Relaxed structures: Fm-3m NiSi2(111) on R-3m RbTmS2(10-14)

12 cells of NiSi2(111) on 4 of RbTmS2(10-14), with [3-2-1] along [3-2-1-1]; the film is strained by −1.4% and −4.4% in the plane and +2.5% along its normal. The learned potential PET-MAD placed the film on the substrate, for up to three pairs of terminations. DFT then relaxed up to 6 Å on each side of the interface, with the rest of the substrate held and the rest of the film rigid, and the same atoms of each slab alone.

The interface (48 Ni, 28 Rb, 56 S, 96 Si and 28 Tm atoms), relaxed in r2SCAN+rVV10:
256
Lattice="3.9817 8.8867 0 -11.9452 8.8867 0 0 0 46.08" pbc="T T F"
Rb -7.958 6.901 7.037
Rb -3.977 6.901 7.037
Rb 0.005 6.9 7.037
Rb -7.958 15.787 7.037
S -9.953 9.548 7.095
S -5.971 9.548 7.095
S -1.989 9.548 7.095
S 1.992 9.548 7.095
Tm 0 2.396 7.541
S -1.991 4.309 7.529
Tm -7.963 11.283 7.541
Tm -3.982 11.283 7.541
Tm 0 11.283 7.541
S -9.954 13.196 7.529
S -5.973 13.196 7.529
S -1.991 13.196 7.529
S 0 2.485 10.19
S -7.964 11.372 10.19
S -3.982 11.372 10.19
S 0 11.372 10.19
Tm -1.992 4.403 10.295
Rb -9.952 8.766 10.288
Rb -5.971 8.766 10.288
Rb -1.989 8.766 10.288
Rb 1.993 8.766 10.288
Tm -9.955 13.29 10.295
Tm -5.973 13.29 10.295
Tm -1.992 13.29 10.295
S -7.964 6.242 10.505
S -3.982 6.242 10.505
S -0.001 6.242 10.505
S -7.964 15.129 10.505
S -1.991 4.356 13.081
S -9.954 13.243 13.081
S -5.973 13.243 13.081
S -1.991 13.243 13.081
Rb 0 1.751 13.313
Tm -7.963 6.194 13.313
Tm -3.982 6.194 13.313
Tm 0 6.194 13.313
Rb -7.963 10.637 13.313
Rb -3.982 10.637 13.313
Rb 0 10.637 13.313
Tm -7.963 15.081 13.313
S -9.954 8.032 13.545
S -5.973 8.032 13.545
S -1.991 8.032 13.545
S 1.991 8.032 13.545
S -7.963 6.14 16.032
S -3.982 6.14 16.032
S 0 6.14 16.032
S -7.963 15.027 16.032
Rb -1.991 3.535 16.264
Tm -9.954 7.978 16.264
Tm -5.973 7.978 16.264
Tm -1.991 7.978 16.264
Tm 1.991 7.978 16.264
Rb -9.954 12.421 16.264
Rb -5.973 12.421 16.264
Rb -1.991 12.421 16.264
S 0 0.929 16.496
S -7.963 9.816 16.496
S -3.982 9.816 16.496
S 0 9.816 16.496
S -9.954 7.924 18.983
S -5.973 7.924 18.983
S -1.991 7.924 18.983
S 1.991 7.924 18.983
Tm 0 0.875 19.215
Rb -3.982 5.319 19.215
Rb 0 5.319 19.215
Tm -7.963 9.762 19.215
Tm -3.982 9.762 19.215
Tm 0 9.762 19.215
Rb -7.963 14.205 19.215
Rb -3.982 14.205 19.215
S -1.991 2.713 19.447
S -9.954 11.6 19.447
S -5.973 11.6 19.447
S -1.991 11.6 19.447
S -0.02 0.802 21.928
S -7.942 9.714 21.935
S -0.02 9.709 21.921
S -3.959 9.751 21.927
Tm -2.002 2.667 22.152
Rb -5.904 7.139 22.248
Rb -1.986 7.104 22.231
Tm -9.987 11.518 22.176
Tm -5.959 11.561 22.159
Tm -1.948 11.586 22.171
Rb 1.968 7.103 22.281
Rb -6.009 16.035 22.266
S -3.963 13.475 22.445
S -3.952 4.516 22.514
S -0.017 4.49 22.52
S -7.983 13.375 22.488
S -2.029 2.427 24.78
S -10.003 11.341 24.833
S -5.871 11.472 24.836
S -1.984 11.506 24.874
Rb -3.857 8.883 25.073
Rb 0.009 8.884 25.11
Rb -7.91 8.953 25.124
Tm -3.953 13.27 25.114
Tm -0.118 4.19 25.246
Tm -7.985 13.059 25.159
Tm -3.855 4.253 25.329
Rb 3.886 8.832 25.294
S -1.915 6.295 25.511
S -5.715 6.167 25.613
S -6.182 15.116 25.609
S 1.899 5.907 25.659
Si -4.98 6.017 27.794
Si -1.579 7.254 27.756
Si -6.949 15.5 27.808
Si -1.776 3.769 27.861
Si 1.581 5.346 27.852
Si -1.219 11.117 27.917
Si 1.841 8.933 28.021
Si -10.811 10.463 28.044
Si -7.475 11.908 27.967
Si -4.136 13.331 28.011
Si -4.516 9.667 28.107
Si -7.81 8.16 28.179
Ni -3.98 4.041 28.56
Ni -3.636 7.638 28.732
Ni -0.351 9.104 28.663
Ni -0.99 1.817 28.841
Ni -0.532 5.494 28.776
Ni 2.843 6.992 28.769
Ni -9.95 8.471 28.786
Ni -9.611 12.22 28.779
Ni -6.952 6.229 28.916
Ni -6.617 9.938 28.856
Ni -3.244 11.355 28.878
Ni -6.247 13.604 28.88
Si -2.692 5.705 29.444
Si 0.852 10.941 29.425
Si 0.664 7.232 29.482
Si -2.405 9.38 29.544
Si -8.733 10.247 29.531
Si -2.062 13.153 29.505
Si -8.345 13.906 29.533
Si 0.239 3.545 29.57
Si -5.71 7.971 29.586
Si 3.901 8.776 29.595
Si -5.369 11.673 29.566
Si -5.092 15.381 29.569
Si -3.94 4.02 30.949
Si -0.59 5.505 31.04
Si 2.741 6.977 31.047
Si -3.6 7.679 31.034
Si -0.304 9.162 30.991
Si -0.966 1.805 31.093
Si -6.924 6.231 31.142
Si -9.924 8.465 31.077
Si -6.588 9.938 31.115
Si -3.251 11.391 31.115
Si -9.593 12.19 31.064
Si -6.263 13.634 31.124
Ni 0.884 10.944 31.845
Ni 0.25 3.54 31.943
Ni -2.714 5.735 31.876
Ni 0.624 7.251 31.896
Ni -5.7 7.984 31.946
Ni -2.394 9.424 31.93
Ni -8.709 10.219 31.908
Ni -5.366 11.68 31.942
Ni -2.04 13.156 31.913
Ni -8.371 13.902 31.943
Ni -5.06 15.399 31.944
Ni 3.905 8.742 31.95
Si -1.868 3.794 32.71
Si 1.466 5.295 32.726
Si -4.813 6.019 32.721
Si -1.498 7.484 32.707
Si -7.822 8.261 32.722
Si 1.787 9.01 32.717
Si -4.491 9.726 32.738
Si -10.807 10.484 32.738
Si -1.188 11.198 32.722
Si -7.488 11.953 32.728
Si -4.16 13.436 32.718
Si -7.169 15.663 32.733
Si 0.264 3.551 34.242
Si -2.722 5.772 34.242
Si 0.596 7.254 34.242
Si -5.709 7.994 34.242
Si 3.914 8.735 34.242
Si -2.39 9.475 34.242
Si -8.695 10.216 34.242
Si 0.928 10.956 34.242
Si -5.377 11.697 34.242
Si -2.059 13.178 34.242
Si -8.363 13.919 34.242
Si -5.045 15.4 34.242
Ni -1.844 3.817 35.056
Ni 1.474 5.298 35.056
Ni -4.83 6.039 35.056
Ni -1.512 7.52 35.056
Ni -7.816 8.261 35.056
Ni 1.806 9.001 35.056
Ni -4.498 9.742 35.056
Ni -10.803 10.482 35.056
Ni -1.18 11.223 35.056
Ni -7.485 11.963 35.056
Ni -4.166 13.444 35.056
Ni -7.153 15.666 35.056
Si -0.968 1.863 35.905
Si -3.954 4.085 35.905
Si -0.636 5.566 35.905
Si -6.941 6.306 35.905
Si 2.682 7.047 35.905
Si -3.623 7.787 35.905
Si -9.927 8.528 35.905
Si -0.305 9.268 35.905
Si -6.609 10.009 35.905
Si -3.291 11.49 35.905
Si -9.595 12.231 35.905
Si -6.277 13.712 35.905
Si -1.843 3.804 37.428
Si 1.475 5.286 37.428
Si -4.829 6.026 37.428
Si -1.511 7.507 37.428
Si -7.816 8.248 37.428
Si 1.807 8.989 37.428
Si -4.498 9.729 37.428
Si -10.802 10.47 37.428
Si -1.18 11.21 37.428
Si -7.484 11.951 37.428
Si -4.166 13.432 37.428
Si -7.152 15.653 37.428
Ni -0.966 1.852 38.203
Ni -3.953 4.074 38.203
Ni -0.634 5.555 38.203
Ni -6.939 6.295 38.203
Ni 2.684 7.036 38.203
Ni -3.621 7.776 38.203
Ni -9.925 8.517 38.203
Ni -0.303 9.257 38.203
Ni -6.607 9.998 38.203
Ni -3.289 11.479 38.203
Ni -9.593 12.22 38.203
Ni -6.275 13.701 38.203
Si 0.241 3.601 39.009
Si -2.746 5.823 39.009
Si 0.572 7.304 39.009
Si -5.732 8.044 39.009
Si 3.89 8.785 39.009
Si -2.414 9.525 39.009
Si -8.718 10.266 39.009
Si 0.904 11.007 39.009
Si -5.4 11.747 39.009
Si -2.082 13.228 39.009
Si -8.386 13.969 39.009
Si -5.068 15.45 39.009

The strained slab of Fm-3m NiSi2(111) alone (48 Ni and 96 Si atoms), relaxed in r2SCAN+rVV10:
144
Lattice="3.9817 8.8867 0 -11.9452 8.8867 0 0 0 25.6" pbc="T T F"
Si -1.812 3.715 7.339
Si 1.506 5.197 7.339
Si -4.799 5.937 7.339
Si -1.481 7.418 7.339
Si -7.785 8.159 7.339
Si 1.838 8.899 7.339
Si -4.467 9.64 7.339
Si -10.771 10.38 7.339
Si -1.149 11.121 7.339
Si -7.453 11.862 7.339
Si -4.135 13.343 7.339
Si -7.121 15.564 7.339
Ni -0.939 1.765 8.1
Ni -3.925 3.986 8.1
Ni -0.607 5.468 8.1
Ni -6.911 6.208 8.1
Ni 2.711 6.949 8.1
Ni -3.593 7.689 8.1
Ni -9.898 8.43 8.1
Ni -0.275 9.17 8.1
Ni -6.58 9.911 8.1
Ni -3.261 11.392 8.1
Ni -9.566 12.133 8.1
Ni -6.248 13.614 8.1
Si 0.27 3.514 8.853
Si -2.716 5.735 8.853
Si 0.602 7.217 8.853
Si -5.702 7.957 8.853
Si -2.384 9.438 8.853
Si -8.689 10.179 8.853
Si 0.934 10.919 8.853
Si -5.371 11.66 8.853
Si -2.052 13.141 8.853
Si -8.357 13.882 8.853
Si -5.039 15.363 8.853
Si -8.025 17.584 8.853
Si -0.941 1.769 10.384
Si -3.927 3.991 10.384
Si -0.609 5.472 10.384
Si -6.913 6.213 10.384
Si 2.709 6.953 10.384
Si -3.595 7.694 10.384
Si -9.899 8.434 10.384
Si -0.277 9.175 10.384
Si -6.581 9.915 10.384
Si -3.263 11.397 10.384
Si -9.568 12.137 10.384
Si -6.25 13.618 10.384
Ni 0.269 3.517 11.22
Ni -2.717 5.739 11.22
Ni 0.601 7.22 11.22
Ni -5.703 7.96 11.22
Ni -2.385 9.441 11.22
Ni -8.69 10.182 11.22
Ni 0.933 10.923 11.22
Ni -5.372 11.663 11.22
Ni -2.054 13.144 11.22
Ni -8.358 13.885 11.22
Ni -5.04 15.366 11.22
Ni -8.026 17.588 11.22
Si -1.839 3.784 12.04
Si 1.479 5.266 12.04
Si -4.825 6.006 12.04
Si -1.507 7.487 12.04
Si -7.811 8.228 12.04
Si 1.811 8.969 12.04
Si -4.493 9.709 12.04
Si -10.798 10.45 12.04
Si -1.175 11.19 12.04
Si -7.48 11.931 12.04
Si -4.162 13.412 12.04
Si -7.148 15.633 12.04
Si 0.269 3.525 13.549
Si -2.717 5.746 13.549
Si 0.601 7.227 13.549
Si -5.703 7.968 13.549
Si -2.385 9.449 13.549
Si -8.69 10.19 13.549
Si 0.933 10.93 13.549
Si -5.372 11.671 13.549
Si -2.053 13.152 13.549
Si -8.358 13.892 13.549
Si -5.04 15.374 13.549
Si -8.026 17.595 13.549
Ni -1.839 3.791 14.362
Ni 1.48 5.272 14.362
Ni -4.825 6.013 14.362
Ni -1.507 7.494 14.362
Ni -7.811 8.234 14.362
Ni 1.811 8.975 14.362
Ni -4.493 9.715 14.362
Ni -10.797 10.456 14.362
Ni -1.175 11.197 14.362
Ni -7.479 11.937 14.362
Ni -4.161 13.418 14.362
Ni -7.148 15.64 14.362
Si -0.963 1.837 15.212
Si -3.949 4.058 15.212
Si -0.631 5.539 15.212
Si -6.936 6.28 15.212
Si 2.687 7.021 15.212
Si -3.617 7.761 15.212
Si -9.922 8.502 15.212
Si -0.299 9.242 15.212
Si -6.604 9.983 15.212
Si -3.286 11.464 15.212
Si -9.59 12.204 15.212
Si -6.272 13.686 15.212
Si -1.838 3.778 16.734
Si 1.48 5.26 16.734
Si -4.824 6 16.734
Si -1.506 7.481 16.734
Si -7.811 8.222 16.734
Si 1.812 8.962 16.734
Si -4.492 9.703 16.734
Si -10.797 10.443 16.734
Si -1.174 11.184 16.734
Si -7.479 11.925 16.734
Si -4.161 13.406 16.734
Si -7.147 15.627 16.734
Ni -0.961 1.826 17.51
Ni -3.947 4.047 17.51
Ni -0.629 5.528 17.51
Ni -6.934 6.269 17.51
Ni 2.689 7.01 17.51
Ni -3.616 7.75 17.51
Ni -9.92 8.491 17.51
Ni -0.297 9.231 17.51
Ni -6.602 9.972 17.51
Ni -3.284 11.453 17.51
Ni -9.588 12.193 17.51
Ni -6.27 13.675 17.51
Si 0.246 3.575 18.316
Si -2.74 5.796 18.316
Si 0.578 7.278 18.316
Si -5.727 8.018 18.316
Si 3.896 8.759 18.316
Si -2.409 9.499 18.316
Si -8.713 10.24 18.316
Si 0.909 10.98 18.316
Si -5.395 11.721 18.316
Si -2.077 13.202 18.316
Si -8.381 13.943 18.316
Si -5.063 15.424 18.316
